Relaxed structures: amorphous Sc50Hf39Al11 oxide

A learned potential made each cell by melting and quenching, and DFT then relaxed it at 0 K.

A cell of the glass, with its volume free (Al4Hf14O61Sc18), relaxed in r2SCAN+rVV10:
97
Lattice="10.3941 0 0 0 10.3941 0 0 0 10.3941" pbc="T T T"
O 6.865 4.025 0.121
Sc 2.413 0.779 0.267
O 6.715 9.446 0.335
Sc 10.048 5.596 0.386
Sc 8.759 0.213 0.487
Hf 4.935 3.243 0.508
O 0.494 10.088 0.605
Sc 4.799 8.918 0.696
O 1.844 7.914 0.839
Al 2.231 3.922 0.896
O 3.814 4.766 1.319
O 1.411 2.35 1.485
O 9.284 4.148 1.541
Sc 7.942 7.733 1.453
O 6.097 1.924 1.59
O 6.421 6.468 1.63
O 8.86 1.679 1.824
O 9.798 7.067 1.751
O 3.87 0.031 1.882
Al 10.202 2.755 2.043
Sc 2.871 6.538 1.959
O 8.88 9.452 2.13
Sc 7.537 3.288 2.213
Hf 0.537 8.673 2.234
O 1.449 4.959 2.312
O 4.41 7.883 2.432
O 4.018 2.642 2.736
Al 5.001 1.128 2.817
O 1.44 10.189 3.387
O 6.019 4.48 3.481
Hf 5.693 6.624 3.494
O 1.994 7.62 3.514
O 7.405 7.876 3.619
Sc 2.193 1.798 3.71
O 0.245 2.851 3.743
Sc 3.422 9.221 3.68
O 6.257 0.403 3.93
Sc 7.985 9.845 3.866
Al 4.24 3.931 3.984
O 3.845 5.713 4.034
O 7.943 2.845 4.223
Hf 0.976 4.78 4.337
O 9.385 5.335 4.295
O 9.916 8.421 4.299
O 3.856 0.713 4.368
O 2.595 3.555 4.639
O 4.814 8.038 4.896
Hf 8.747 6.976 5.09
O 9.122 0.309 5.331
Hf 9.555 2.327 5.441
O 6.749 6.189 5.402
Hf 0.724 9.665 5.383
Hf 6.914 4.123 5.484
Sc 2.995 6.997 5.53
O 1.234 1.239 5.555
O 5.1 3.161 5.552
Sc 5.264 0.884 5.823
O 2.579 9.045 5.812
O 1.303 6.074 5.943
O 0.414 3.722 6.22
O 7.82 8.459 6.57
O 8.302 3.292 6.672
Hf 5.796 7.685 6.687
O 9.168 6.111 6.897
O 6.926 0.872 7.038
O 4.175 6.46 7.083
O 3.704 1.54 7.174
O 0.009 9.099 7.169
O 5.172 9.535 7.25
Sc 1.613 2.093 7.345
Hf 8.768 0.053 7.486
O 9.985 1.574 7.476
O 6.33 4.286 7.513
Hf 4.421 3.479 7.696
O 2.425 4.036 7.736
Hf 0.481 5.103 7.731
Sc 3.226 9.806 7.798
O 6.571 7.064 8.41
Hf 8.589 7.39 8.353
O 2.475 8.104 8.456
O 1.719 0.422 8.746
Hf 7.72 3.216 8.655
Sc 6.013 0.371 8.962
O 5.565 2.32 9.038
O 9.47 4.227 8.956
Sc 3.197 6.276 9.016
O 0.116 6.84 8.96
O 8.992 9.225 9.207
O 7.997 1.256 9.276
O 4.584 4.73 9.301
Sc 0.82 8.796 9.298
O 4.151 10.234 9.664
O 1.57 5.047 10.022
Sc 6.135 5.966 10.062
O 3.151 2.607 10.23
O 8.219 6.536 10.171
O 4.431 7.152 10.24

A cell of the glass, with its volume free (Al4Hf14O61Sc18), relaxed in r2SCAN+rVV10:
97
Lattice="10.4457 0 0 0 10.4457 0 0 0 10.4457" pbc="T T T"
O 2.692 3.158 0.063
O 1.92 8.279 0.05
Al 5.756 8.996 0.202
O 10.1 1.052 0.515
O 7.431 4.515 0.523
O 1.614 5.76 0.585
Sc 3.842 1.512 0.702
Hf 9.396 4.566 0.679
O 7.046 7.584 0.745
O 9.26 8.998 0.718
Sc 5.948 5.969 0.95
O 5.48 2.739 0.974
Hf 0.786 9.74 1.089
O 4.522 8.141 1.234
O 0.578 3.363 1.355
Al 2.195 4.276 1.516
O 3.922 5.325 1.55
O 6.547 9.958 1.542
Hf 2.816 7.129 1.824
O 1.823 0.762 2.137
O 8.525 2.607 2.436
Sc 8.128 8.896 2.415
O 4.532 0.806 2.475
Sc 6.728 1.425 2.527
O 1.388 8.414 2.527
Hf 10.38 1.845 2.576
O 9.392 5.203 2.608
O 3.051 3.068 2.722
O 9.878 10.313 2.771
Sc 4.895 3.915 2.852
O 6.277 5.514 3.002
Sc 5.091 9.28 3.044
O 1.659 5.417 3.091
Sc 7.852 4.26 3.59
O 3.813 7.648 3.557
O 9.363 7.757 3.629
O 7.419 0.032 3.83
Hf 2.994 1.153 3.822
O 6.319 2.919 3.791
O 6.506 8.158 4.049
Hf 10.414 6.086 4.149
Sc 0.314 9.142 4.133
O 0.966 2.331 4.214
Sc 2.339 3.943 4.506
O 4.091 4.915 4.49
Hf 5.209 6.572 4.581
O 4.237 10.163 4.658
O 1.713 10.408 4.863
O 8.892 5.113 5.134
O 1.128 7.647 5.382
O 3.339 2.321 5.51
Hf 7.575 9.37 5.54
O 1.18 4.986 5.71
O 9.656 10.021 5.783
Sc 3.048 9.236 5.872
O 6.379 6.096 6.153
O 4.074 7.497 6.177
O 8.632 7.764 6.254
Sc 0.591 1.06 6.367
O 9.819 2.746 6.361
O 7.132 0.744 6.655
Sc 2.442 6.294 6.683
O 6.179 8.852 6.921
Hf 8.223 5.883 6.974
Sc 10.415 8.444 7.038
Al 3.508 1.971 7.234
O 3.963 0.2 7.426
O 4.054 5.361 7.392
O 1.575 9.979 7.363
Hf 8.301 2.165 7.472
Sc 0.433 4.119 7.456
O 10.129 6.11 7.682
O 1.83 2.441 7.762
O 7.565 3.987 7.833
Hf 5.409 6.83 7.838
O 1.978 7.735 8.017
Hf 5.923 10.405 8.163
O 9.818 1.008 8.264
O 4.632 2.688 8.422
O 1.827 5.192 8.481
O 7.362 6.796 8.583
O 9.773 8.516 8.9
Hf 2.877 9.441 8.946
O 4.67 8.306 9.021
Sc 3.582 4.375 9.067
O 7.281 1.525 9.202
O 10.007 3.643 9.316
Hf 0.824 6.725 9.441
O 7.162 9.333 9.42
Sc 6.37 3.396 9.613
O 5.3 5.325 9.567
Sc 8.83 0.07 9.722
Sc 0.921 2.183 9.798
Al 8.325 7.749 9.856
O 4.723 0.048 9.991
O 2.041 0.405 10.078
O 9.47 6.385 10.365

A cell of the glass, with its volume free (Al4Hf14O61Sc18), relaxed in r2SCAN+rVV10:
97
Lattice="10.5013 0 0 0 10.5013 0 0 0 10.5013" pbc="T T T"
Hf 2.235 2.946 0.065
O 5.656 2.26 0.504
O 3.565 9.481 0.502
Sc 4.993 5.961 0.56
Sc 8.207 6.27 0.597
Hf 9.691 3.563 0.709
O 0.892 9.654 0.653
O 8.613 10.37 0.748
O 1.171 6.986 0.76
O 3.424 4.454 0.887
O 6.415 7.602 0.937
O 6.071 10.311 1.09
O 3.173 1.632 1.274
O 9.11 7.802 1.394
Hf 7.442 1.357 1.504
O 0.972 4.131 1.609
Al 0.282 8.319 1.681
O 3.856 7.041 1.852
Hf 4.908 8.744 1.915
Sc 4.74 3.113 2.038
O 8.665 4.817 2.012
O 5.766 4.861 2.031
Sc 2.292 10.383 1.971
Hf 2.047 5.954 2.261
O 9.496 2.34 2.539
Sc 8.092 8.863 2.825
O 6.693 2.648 2.901
O 1.553 8.024 2.971
O 10.034 9.386 3.171
O 3.677 9.646 3.244
O 7.771 0.377 3.404
O 1.359 0.866 3.527
Sc 7.117 4.553 3.461
O 6.153 8.595 3.529
O 0.383 5.885 3.583
O 4.447 1.872 3.65
Hf 10.416 3.955 3.694
Sc 9.806 0.768 3.942
O 1.939 3.641 4.091
O 3.027 5.994 4.132
O 8.436 7.602 4.377
Sc 6.258 1.436 4.543
Hf 2.727 1.878 4.527
Sc 0.07 7.876 4.534
Sc 3.209 8.007 4.47
O 8.753 4.407 4.748
O 6.038 5.762 4.749
Hf 6.562 7.634 5.242
O 10.248 2.351 5.298
O 6.424 3.286 5.422
Al 2.565 4.898 5.446
O 1.747 8.286 5.672
O 4.7 8.295 5.829
O 3.718 3.442 5.898
O 7.845 1.238 6.092
O 10.045 9.334 6.055
O 5.16 0.776 6.22
Hf 8.409 3.161 6.255
O 1.026 4.692 6.322
O 2.428 1.216 6.424
Hf 5.455 4.803 6.449
O 7.334 8.91 6.619
O 3.594 5.789 6.744
Sc 1.422 9.772 7.075
Sc 0.831 2.487 7.169
O 9.109 6.427 7.325
O 6.187 6.598 7.262
Hf 6.74 0.143 7.417
Hf 4.122 2.093 7.447
O 7.241 4.308 7.605
Hf 9.127 8.517 7.611
O 9.696 3.423 7.79
Sc 4.543 7.998 7.815
O 0.4 0.834 8.027
Hf 0.115 5.297 8.08
O 2.943 9.11 8.212
O 4.633 3.984 8.332
Al 7.498 6.018 8.327
Al 3.106 5.365 8.425
O 5.865 1.639 8.527
O 1.618 6.466 8.535
O 1.909 3.939 8.733
O 0.287 8.855 8.716
O 8.365 10.173 8.665
O 5.68 9.503 8.893
O 3.203 1.643 9.165
O 8.028 7.506 9.252
O 3.989 6.65 9.362
Sc 6.49 3.357 9.459
Sc 2.01 8.124 9.749
Sc 10.175 0.209 9.805
O 9.559 5.137 9.912
O 6.715 5.344 9.887
Sc 4.592 0.547 10.205
Sc 7.289 9.122 10.22
O 0.43 2.072 10.497
O 8.123 2.542 10.452

A cell of the glass, with its volume free (Al4Hf14O61Sc18), relaxed in r2SCAN+rVV10:
97
Lattice="10.3711 0 0 0 10.3711 0 0 0 10.3711" pbc="T T T"
Sc 2.238 8.959 0.146
Sc 6.964 5.084 0.419
O 10.157 6.423 0.449
Hf 6.721 8.709 0.396
Sc 4.22 3.372 0.578
O 0.248 3.404 0.692
Sc 1.692 1.644 0.771
O 8.842 1.666 0.85
O 5.135 7.726 1.022
Sc 6.836 1.62 1.111
Sc 1.323 5.121 1.094
O 8.673 8.707 1.06
O 3.195 0.191 1.201
O 2.509 7.113 1.239
O 0.751 10.138 1.166
O 5.068 5.072 1.482
O 2.673 3.141 1.849
O 7.51 3.667 1.94
O 7.406 6.494 1.91
O 6.226 10.095 2.089
O 5.184 2.218 2.231
Hf 9.305 7.061 2.179
Hf 9.414 2.966 2.439
O 9.949 5.004 2.679
O 0.548 1.563 2.818
Sc 5.623 6.595 2.76
Hf 4.209 0.364 2.883
O 0.625 8.134 2.874
Al 0.369 10.069 2.875
O 2.152 5.267 3.035
Hf 2.43 7.246 3.326
O 7.698 1.706 3.539
O 3.82 8.801 3.508
Al 2.878 3.611 3.562
O 9.134 9.685 3.6
Hf 6.279 3.29 3.694
Hf 7.2 10.017 3.979
O 3.084 1.63 4.073
O 6.567 5.229 4.172
O 6.442 8.093 4.196
O 4.149 6.517 4.339
O 9.108 6.976 4.307
O 1.222 10.05 4.448
O 9.724 2.973 4.501
O 4.413 3.724 4.462
O 5.357 0.397 4.621
Sc 0.261 5.05 4.609
Hf 1.115 1.717 4.944
O 1.738 3.678 4.943
Al 4.712 8.135 5.047
O 1.341 6.873 5.114
Sc 0.002 8.515 5.056
Hf 7.588 6.397 5.501
O 6.516 2.739 5.714
Sc 8.43 1.964 5.752
Sc 4.397 1.727 5.908
Sc 4.639 5.189 5.928
O 7.716 10.364 5.949
O 9.116 4.945 6.015
O 5.635 7.186 6.318
O 3.477 8.607 6.272
O 10.193 1.115 6.392
O 2.347 1.627 6.788
O 6.558 5.077 6.876
O 0.675 8.759 6.903
O 2.962 5.359 7.061
Sc 2.056 7.182 7.137
O 4.478 3.33 7.325
O 8.276 7.169 7.268
O 5.254 0.607 7.409
Al 9.671 4.92 7.658
Hf 1.038 0.148 7.79
Hf 7.142 0.033 7.917
O 7.897 1.989 7.926
Hf 6.397 3.46 8.017
O 0.452 3.619 8.049
O 0.344 6.28 8.027
Sc 4.167 9.318 7.975
Hf 2.52 3.592 8.124
Sc 6.459 6.783 8.151
O 8.771 9.423 8.585
O 5.991 8.732 8.744
O 8.36 4.468 8.877
O 3.257 7.664 8.929
O 2.687 10.186 8.885
Hf 9.495 7.51 9.037
O 0.304 1.206 9.34
O 5.543 5.336 9.253
Sc 9.499 2.807 9.469
O 0.561 8.842 9.467
O 2.981 2.388 9.661
O 7.592 6.992 9.827
O 2.731 4.833 9.932
O 7.048 0.245 10.036
O 6.141 2.979 10.045
Sc 3.984 6.392 10.282
Sc 9.466 10.234 10.369

A cell of the glass, with its volume free (Al4Hf14O61Sc18), relaxed in r2SCAN+rVV10:
97
Lattice="10.5359 0 0 0 10.5359 0 0 0 10.5359" pbc="T T T"
O 4.445 1.357 0.001
Hf 8.617 1.588 0.042
Sc 1.262 9.114 0.158
Sc 4.106 3.618 0.296
Hf 4.61 8.153 0.303
O 6.114 9.567 0.298
Sc 8.227 9.025 0.474
Hf 0.753 3.801 0.64
O 2.559 4.871 0.745
O 10.199 8.022 0.712
Sc 2.561 1.168 1.033
O 6.94 2.112 1.065
O 2.695 7.953 1.113
O 9.522 2.805 1.585
O 8.831 0.094 1.749
O 5.363 4.446 1.736
Sc 5.414 1.024 1.787
O 1.173 10.321 1.928
O 1.351 2.408 1.986
O 5.338 7.497 2.041
Al 6.842 3.517 2.09
O 0.296 5.407 2.139
Sc 2.269 6.214 2.085
O 3.989 10.001 2.146
O 3.892 2.414 2.176
O 7.967 4.802 2.343
O 8.146 8.085 2.284
Sc 10.041 7.386 2.67
Sc 10.378 1.315 2.764
Sc 6.828 6.446 2.938
Al 5.153 8.917 3.144
Sc 2.348 9.318 3.19
O 6.251 10.425 3.24
O 6.13 2.584 3.513
O 1.438 7.513 3.496
Hf 4.405 3.784 3.639
Hf 9.599 4.453 3.592
O 3.062 5.312 3.688
Hf 8.104 9.664 3.685
O 8.644 1.079 4.233
O 5.736 5.305 4.22
O 8.795 6.323 4.162
O 6.507 8.174 4.165
O 3.872 8.266 4.25
O 0.063 2.72 4.371
O 9.89 8.864 4.386
O 1.787 0.085 4.692
Sc 6.526 1.268 5.028
O 8.313 3.707 4.994
O 0.453 5.365 4.999
O 3.277 2.72 5.115
Hf 2.697 6.701 5.191
O 4.851 10.507 5.497
Al 9.224 2.207 5.663
Sc 1.284 3.69 5.749
O 7.395 9.93 5.7
Sc 6.925 4.936 5.753
Sc 9.86 6.932 5.857
Hf 5.701 8.574 5.973
Hf 0.436 9.711 6.023
Hf 3.198 0.906 6.096
O 1.288 7.764 6.216
O 5.588 3.532 6.32
O 6.816 6.896 6.414
O 2.715 5.075 6.479
O 9.891 0.72 6.642
O 7.655 1.804 6.706
O 4.034 7.521 6.656
O 10.132 3.318 6.866
O 9.508 8.728 7.182
O 2.096 10.129 7.191
Sc 3.787 3.608 7.31
O 2.057 2.326 7.353
O 4.633 1.496 7.631
O 9.542 6.04 7.569
Hf 8.221 10.333 7.611
O 7.309 4.806 7.863
Sc 2.691 8.352 7.901
O 6.425 8.994 7.921
Hf 6.435 2.817 8.158
Hf 9.334 4.185 8.436
Hf 6.752 6.811 8.434
Al 1.371 1.801 8.927
O 7.015 0.991 9.003
O 4.872 3.848 8.98
O 1.286 7.851 9.119
Sc 5.181 0.125 9.16
Sc 10.063 7.059 9.269
O 3.762 9.23 9.338
O 10.349 2.499 9.545
O 7.936 3.225 9.53
O 5.177 6.751 9.582
O 9.058 10.302 9.589
O 8.095 7.419 9.698
O 1.575 0.354 9.871
O 10.354 5.149 9.877
O 2.273 2.81 10.081

A cell of the glass, with its volume free (Al4Hf14O61Sc18), relaxed in r2SCAN+rVV10:
97
Lattice="10.5188 0 0 0 10.5188 0 0 0 10.5188" pbc="T T T"
Sc 0.826 3.132 0.113
Hf 9.224 0.045 0.232
O 0.524 6.601 0.302
O 7.967 9.118 0.267
Hf 6.965 2.419 0.486
O 2.851 7.947 0.585
O 5.463 1.146 0.654
Sc 6.205 5.364 0.705
O 2.908 0.319 0.838
Sc 9.412 5.595 1.051
O 10.349 1.657 1.183
O 0.125 9.609 1.347
O 8.097 3.892 1.421
O 5.343 3.7 1.602
Sc 3.977 9.305 1.556
O 2.142 2.558 1.704
O 8 1.198 1.824
Hf 1.886 6.804 1.84
Sc 4.136 1.998 1.937
O 0.252 4.172 1.956
Hf 1.345 0.593 2.259
O 2.964 5.23 2.267
O 8.326 6.908 2.266
O 5.624 6.183 2.649
Hf 9.26 2.753 2.697
Sc 9.587 8.521 2.749
Al 1.975 3.878 2.903
O 5.505 9.046 2.862
O 0.278 6.908 3.023
O 2.854 8.161 3.128
Sc 6.714 0.061 3.345
Al 4.748 4.6 3.328
O 3.05 0.536 3.383
O 5.448 1.532 3.401
O 3.593 3.199 3.713
Hf 7.435 6.146 3.835
O 0.534 9.842 3.791
O 0.35 1.971 3.948
O 8.826 4.543 3.873
O 8.434 9.653 3.919
Hf 4.637 7.542 3.995
O 6.356 4.398 4.278
O 8.284 1.842 4.406
O 1.357 4.448 4.48
O 4.055 5.685 4.677
Sc 10.385 5.831 4.757
Hf 4.016 1.494 4.915
Sc 9.688 0.264 5.03
Sc 1.811 8.848 5.022
O 8.845 7.059 5.12
O 6.303 7.28 5.129
O 5.542 10.415 5.393
Hf 7.728 3.47 5.455
O 1.208 7.018 5.566
O 3.655 7.978 5.727
Hf 0.739 3.093 5.837
O 5.646 2.37 6.048
O 2.704 10.495 6.033
O 9.576 4.124 6.177
Sc 2.741 5.985 6.201
O 2.652 2.462 6.348
O 0.255 9.418 6.425
Al 6.59 0.741 6.611
O 10.336 1.481 6.776
Sc 9.061 8.131 6.815
O 8.175 10.302 6.789
Sc 5.84 6.497 6.892
Sc 4.346 9.522 6.891
O 7.054 4.814 7.004
O 7.674 2.198 7.226
O 1.436 4.586 7.227
O 4.378 4.738 7.458
Hf 1.329 0.183 7.734
Al 8.914 1.05 7.944
Hf 5.839 3.354 7.876
O 9.934 6.656 7.903
O 7.509 7.272 7.869
O 5.159 8.027 7.926
O 5.556 0.323 7.984
Hf 2.828 3.405 8.237
O 2.468 6.839 8.153
O 2.951 9.767 8.536
Sc 8.394 5.407 8.55
O 1.588 1.912 8.926
O 10.105 10.457 8.883
O 4.422 2.485 9.016
Hf 0.916 5.89 8.951
Sc 3.756 7.762 9.373
Sc 4.34 0.452 9.62
O 8.202 1.479 9.616
O 6.772 3.923 9.583
O 9.952 4.462 9.665
Sc 6.699 8.013 9.68
O 2.163 4.428 9.828
O 5.247 6.544 10.082
O 7.88 6.247 10.303
O 5.032 9.186 10.336
